Relaxed surfaces of SrNaO3 (I213)

Miller indices refer to the conventional cell with roughly a = 8.2 Å. A slab's termination, or an adsorbate's site, needn't be the most stable one. Unless it was free, the lattice is the bulk crystal's, which may come from another functional.

A (100) slab (12 Na, 36 O and 12 Sr atoms), relaxed in r2SCAN with the first 23 atoms held:
60
Lattice="8.1127 0 0 0 8.1127 0 0 0 27.6069" pbc="T T F"
Na 1.648 5.704 11.794
O 4.056 6.085 11.756
Na 6.465 6.465 11.794
Sr 3.714 0.342 13.1
Sr 4.398 3.714 13.1
O 4.056 6.085 13.255
O 6.085 0.187 13.442
O 6.085 1.685 13.442
O 2.028 2.371 13.442
O 2.028 3.87 13.442
O 0 6.085 13.628
Sr 0.342 0.342 13.784
Sr 7.771 3.714 13.784
Na 2.409 5.704 15.089
O 0 6.085 15.127
Na 5.704 6.465 15.089
O 2.371 0 15.47
O 3.87 0 15.47
O 4.243 4.056 15.47
O 5.742 4.056 15.47
O 0 2.028 15.813
Na 5.704 1.648 15.851
Na 2.409 2.409 15.851
O 0 2.028 7.91
O 6.439 5.745 8.625
O 1.674 6.424 8.625
Sr 0.286 4.278 8.777
Sr 7.827 7.891 8.777
O 0 2.028 9.416
O 2.419 5.41 9.427
O 5.694 6.759 9.427
O 4.056 2.028 9.539
Sr 4.675 4.415 9.729
Sr 3.438 7.754 9.729
O 4.056 2.028 11.05
Na 6.496 1.838 11.106
Na 1.617 2.219 11.106
O 7.926 4.157 11.328
O 0.187 8.012 11.328
O 6.444 4.124 11.581
O 1.669 8.045 11.581
Sr 7.758 4.394 17.143
Sr 0.355 7.775 17.143
O 0 2.028 17.312
O 2.049 4.278 17.35
O 6.064 7.891 17.35
O 4.056 2.028 17.516
O 2.219 5.722 17.72
O 5.894 6.447 17.72
Sr 4.414 4.3 17.847
Sr 3.699 7.869 17.847
Na 6.443 1.676 19.018
O 4.056 2.028 19.021
Na 1.67 2.381 19.018
O 1.582 0.051 19.27
O 6.531 4.005 19.27
O 7.974 4.332 19.553
O 0.139 7.837 19.553
Na 1.394 5.97 19.828
Na 6.719 6.199 19.828

A (100) slab (12 Na, 36 O and 12 Sr atoms), relaxed in r2SCAN with the first 24 atoms held:
60
Lattice="8.1127 0 0 0 8.1127 0 0 0 27.5691" pbc="T T F"
O 2.028 4.243 11.756
O 2.028 5.742 11.756
O 6.085 6.427 11.756
O 6.085 7.926 11.756
O 4.056 2.028 11.943
Sr 4.398 4.398 12.098
Sr 3.714 7.771 12.098
Na 6.465 1.648 13.404
O 4.056 2.028 13.442
Na 1.648 2.409 13.404
O 0.187 0 13.785
O 1.685 0 13.785
O 6.427 4.056 13.785
O 7.926 4.056 13.785
O 4.056 6.085 14.127
Na 1.648 5.704 14.165
Na 6.465 6.465 14.165
Sr 3.714 0.342 15.471
Sr 4.398 3.714 15.471
O 4.056 6.085 15.626
O 6.085 0.187 15.813
O 6.085 1.685 15.813
O 2.028 2.371 15.813
O 2.028 3.87 15.813
O 0.756 2.218 6.769
O 1.693 2.598 7.881
Sr 1.124 0.226 7.952
O 7.659 6.223 8.128
Sr 7.71 3.66 8.197
O 0.317 5.908 9.388
Na 5.691 6.316 9.399
O 7.652 1.321 9.526
Na 2.608 5.655 9.516
O 3.696 7.736 9.543
O 4.418 4.326 9.665
Na 2.486 2.541 10.005
O 5.802 3.897 10.032
O 2.421 0.198 10.08
Na 5.481 1.544 10.128
O 0.066 2.179 10.637
Sr 0.32 7.83 11.296
Sr 7.765 4.494 11.434
Sr 7.765 3.618 16.135
Sr 0.32 0.283 16.273
O 0.066 5.934 16.932
Na 5.481 6.568 17.441
O 5.802 4.216 17.537
O 2.421 7.914 17.49
Na 2.486 5.571 17.564
O 4.418 3.787 17.904
O 3.696 0.376 18.026
O 7.652 6.792 18.043
Na 2.608 2.458 18.053
Na 5.691 1.797 18.17
O 0.317 2.205 18.181
O 7.659 1.89 19.441
Sr 7.71 4.452 19.372
Sr 1.124 7.887 19.617
O 1.693 5.515 19.688
O 0.756 5.895 20.8

A (100) slab (12 Na, 36 O and 12 Sr atoms), relaxed in r2SCAN with the first 20 atoms held:
60
Lattice="8.1127 0 0 0 8.1127 0 0 0 26.2635" pbc="T T F"
Na 2.409 5.704 11.756
O 0 6.085 11.794
Na 5.704 6.465 11.756
O 2.371 0 12.137
O 3.87 0 12.137
O 4.243 4.056 12.137
O 5.742 4.056 12.137
Na 5.704 1.648 12.517
O 0 2.028 12.48
Na 2.409 2.409 12.517
Sr 7.771 4.398 13.823
Sr 0.342 7.771 13.823
O 0 2.028 13.978
O 2.028 4.243 14.165
O 2.028 5.742 14.165
O 6.085 6.427 14.165
O 6.085 7.926 14.165
O 4.056 2.028 14.352
Sr 4.398 4.398 14.507
Sr 3.714 7.771 14.507
Na 6.345 1.917 7.727
Na 1.767 2.14 7.727
O 0.088 0.285 8.045
O 4.056 2.028 7.977
O 8.025 3.771 8.045
O 6.685 4.193 8.322
O 1.428 7.976 8.322
Na 1.665 5.63 8.516
Na 6.448 6.539 8.516
O 4.056 6.085 8.577
Sr 3.674 0.333 9.591
Sr 4.439 3.724 9.591
O 4.056 6.085 10.032
O 6.059 0.212 10.148
O 2.054 3.844 10.148
O 6.184 1.676 10.173
O 1.928 2.38 10.173
O 0 6.085 10.304
Sr 0.316 0.37 10.481
Sr 7.797 3.687 10.481
Na 6.488 1.67 15.732
Na 1.624 2.386 15.732
O 4.056 2.028 15.846
O 1.676 0.075 16.017
O 6.437 3.981 16.017
O 0.197 0.156 16.256
O 7.916 3.9 16.256
Na 1.559 5.946 16.608
O 4.056 6.085 16.592
Na 6.554 6.223 16.608
Sr 3.459 0.359 17.858
Sr 4.653 3.697 17.858
O 5.706 1.374 18.149
O 2.407 2.682 18.149
O 4.056 6.085 18.104
O 0 6.085 18.442
Sr 7.847 0.225 18.708
Sr 0.266 3.832 18.708
O 1.706 1.678 19.005
O 6.406 2.379 19.005

A (301) slab (16 Na, 48 O and 16 Sr atoms), relaxed in r2SCAN with the first 34 atoms held:
80
Lattice="8.1127 0 0 4.0564 12.8273 0 0 0 25.6619" pbc="T T F"
O 2.028 2.743 10.966
Na 5.704 8.498 11.148
O 8.113 8.871 11.232
Sr 4.398 2.782 11.34
O 2.028 4.164 11.44
Na 10.521 9.22 11.388
O 4.243 10.903 11.548
O 5.742 10.903 11.548
O 6.085 4.815 11.657
Na 10.521 12.587 11.708
Sr 8.455 6.197 11.757
O 4.056 0.108 11.864
Na 1.648 0.481 11.949
O 6.085 6.237 12.131
Sr 3.714 5.981 12.406
O 8.113 8.397 12.654
O 6.427 1.924 12.831
O 7.926 1.924 12.831
O 4.056 8.279 13.008
Sr 7.771 10.695 13.256
O 10.141 10.439 13.531
Na 1.648 3.367 13.713
O 4.056 3.74 13.797
Sr 4.398 10.478 13.905
Na 6.465 4.089 13.954
O 10.141 11.861 14.005
O 8.299 5.772 14.114
O 9.798 5.772 14.114
O 6.085 12.511 14.222
Sr 4.398 1.066 14.322
Na 6.465 7.456 14.274
O 4.056 7.805 14.43
Na 9.76 8.178 14.514
O 2.028 1.106 14.696
O 5.333 7.603 7.869
O 9.097 6.075 8.136
Sr 7.61 7.918 8.3
Sr 3.022 7.927 8.395
O 9.292 9.574 8.38
O 6.634 12.101 8.444
Na 5.768 1.081 8.588
O 8.079 1.16 8.773
Na 2.41 1.409 8.805
O 4.229 3.156 8.905
O 5.337 8.737 8.873
O 10.374 10.239 9.146
Sr 4.558 11.358 9.086
Na 2.345 4.661 9.244
O 8.131 5.702 9.211
O 5.652 3.182 9.26
Na 5.603 5.448 9.252
Sr 8.01 11.108 9.861
O 3.662 6.328 10.047
O 7.905 0.611 10.126
O 4.668 0.494 10.553
Sr 7.745 2.967 10.59
O 2.5 7.078 10.604
Sr 7.745 0.881 15.072
O 4.667 3.355 15.109
O 6.556 9.597 15.058
O 7.907 3.237 15.535
O 7.719 10.348 15.615
Sr 3.953 5.567 15.801
O 5.652 0.667 16.402
Na 9.659 11.228 16.41
Na 6.401 12.015 16.418
O 6.318 6.435 16.516
O 4.075 10.974 16.451
Sr 8.615 5.317 16.576
O 4.229 0.691 16.757
O 9.393 7.938 16.788
Na 2.41 2.44 16.856
O 8.08 2.689 16.889
Na 5.769 2.769 17.074
O 2.577 4.575 17.219
O 5.236 7.102 17.281
Sr 7.078 8.749 17.266
Sr 3.553 8.757 17.361
O 5.04 10.601 17.526
O 9.39 9.073 17.793

A (211) slab (16 Na, 48 O and 16 Sr atoms), relaxed in r2SCAN with the first 30 atoms held:
80
Lattice="7.0258 0 0 0 11.4731 0 0 0 27.9783" pbc="T T F"
O 0.198 1.192 12.011
O 3.621 4.434 12.075
O 3.405 9.907 12.227
O 3.621 1.434 12.303
O 6.828 7.413 12.291
O 0.198 4.302 12.431
Sr 2.144 6.22 12.699
Na 5.635 10.935 12.668
O 2.54 8.847 12.839
O 5.963 8.473 12.903
Sr 2.144 0 13.537
O 4.486 1.434 13.527
Na 5.635 5.737 13.6
O 1.063 4.302 13.654
Na 3.293 3.406 14.324
Sr 6.828 2.385 14.355
Sr 0.592 8.605 14.635
Na 4.172 8.605 14.635
O 3.405 5.869 14.711
O 6.828 11.231 14.775
O 2.54 6.928 15.323
O 5.963 10.171 15.387
O 5.747 4.17 15.539
O 2.144 1.676 15.603
O 5.963 7.171 15.615
O 2.54 10.039 15.743
Sr 4.486 0.484 16.011
Na 0.951 5.198 15.98
O 1.279 2.736 16.215
O 4.882 3.111 16.151
Na 6.253 3.903 7.787
Sr 2.62 2.185 8.001
Sr 3.2 8.666 8.101
O 1.983 11.395 8.165
O 5.289 5.817 8.297
Na 6.765 8.67 8.448
O 1.534 7.047 8.704
O 1.425 10.144 8.725
O 1.26 4.079 8.866
O 5.144 7.187 8.857
O 4.529 3.175 9.035
O 4.892 10.024 9.175
O 4.588 1.681 9.252
Sr 6.802 0.404 9.368
O 0.694 2.771 9.363
Na 3.332 5.326 9.384
Sr 6.903 5.849 10.131
O 2.093 7.381 10.072
O 5.853 9.866 10.309
Na 3.258 11.38 10.372
Sr 4.468 8.074 11.16
Na 0.943 9.216 11.192
O 1.047 0.131 11.373
Sr 5.306 2.887 11.374
Na 1.801 2.865 11.548
O 4.442 5.541 11.482
O 6.928 7.203 16.763
Na 1.036 0.078 16.894
Sr 4.44 5.675 16.858
O 3.463 10.013 16.915
Sr 2.239 8.1 17.718
Na 5.766 9.195 17.656
O 5.85 0.296 17.955
Na 6.596 2.639 17.965
O 2.05 5.547 18.318
O 4.523 7.487 18.554
O 0.974 9.885 18.567
O 5.349 4.419 18.773
O 4.94 1.021 18.908
O 1.525 1.325 18.893
Sr 3.231 3.055 19.147
Na 3.192 10.875 19.15
Sr 6.761 6.348 19.336
O 3.928 8.462 19.511
O 0.39 8.843 19.464
O 1.758 5.007 19.695
Sr 6.945 11.383 20.02
O 5.061 4.724 20.189
Na 3.464 6.354 20.245
O 2.034 1.112 20.279

A (310) slab (16 Na, 48 O and 16 Sr atoms), relaxed in r2SCAN with the first 34 atoms held:
80
Lattice="8.1127 0 0 -4.0564 12.8273 0 0 0 25.6619" pbc="T T F"
O 4.056 4.173 11.015
Sr 0.342 9.829 11.123
O -2.028 10.203 11.084
Sr 3.714 10.478 11.34
Na 1.648 4.089 11.388
O 4.056 5.595 11.489
O 0.187 12.186 11.548
O 1.685 12.186 11.548
O 0 5.949 11.607
Na 5.704 7.456 11.708
Sr 7.771 1.066 11.757
O 2.028 1.342 12.012
Sr 4.398 1.715 11.973
O 0 7.371 12.081
Na 2.409 7.215 12.43
O -2.028 9.729 12.506
O -0.187 3.207 12.831
O 6.427 3.207 12.831
O 2.028 9.512 13.156
Na -1.648 12.026 13.232
O 2.028 5.072 13.649
O 4.056 11.87 13.581
Sr 4.398 4.698 13.689
Sr -0.342 5.347 13.905
Na 1.648 11.785 13.954
O 0 0.464 14.055
O 4.243 7.055 14.114
O 5.742 7.055 14.114
O 4.056 0.818 14.173
Na 1.648 2.325 14.274
Sr -0.342 8.763 14.322
Sr 4.398 9.412 14.539
O 4.056 2.24 14.647
O 2.028 9.038 14.578
O 2.295 1.154 7.914
O -2.134 6.853 8.212
Na 2.109 9.781 8.201
Sr 0.159 1.812 8.429
O 5.81 1.775 8.431
Sr 3.595 2.749 8.748
O 1.923 4.834 8.832
O -0.001 9.135 8.76
O 0.119 10.612 8.838
Na -2.287 9.067 8.972
O 3.611 11.225 8.999
O 0.622 4.175 9.105
Sr 3.813 6.253 9.234
Sr 0.264 6.685 9.231
Na 1.615 12.507 9.275
Na -1.695 12.276 9.431
O -2.012 6.491 9.644
O 4.052 12.411 9.759
O 6.028 2.103 9.888
O 2.414 8.293 9.966
O 3.848 8.282 10.419
O 2.026 1.772 10.613
Na 6.471 4.342 10.694
Na 6.472 2.072 14.968
O 2.025 4.641 15.049
O -0.208 10.959 15.243
O -1.642 10.947 15.696
O 6.028 4.311 15.774
O -0.005 6.83 15.902
O 2.045 12.751 16.018
Na 2.361 6.966 16.23
Sr 3.814 0.161 16.428
Na 5.67 6.734 16.387
Sr -3.792 12.556 16.431
O 0.624 2.239 16.559
O -0.446 8.015 16.663
Na 1.77 10.175 16.69
O 1.924 1.578 16.828
O 4.175 8.629 16.824
Sr 3.594 3.665 16.914
O 4.055 10.106 16.901
Sr 0.159 4.602 17.234
O 5.81 4.638 17.231
O 1.923 12.389 17.45
Na -1.947 9.461 17.461
O 2.295 5.261 17.747
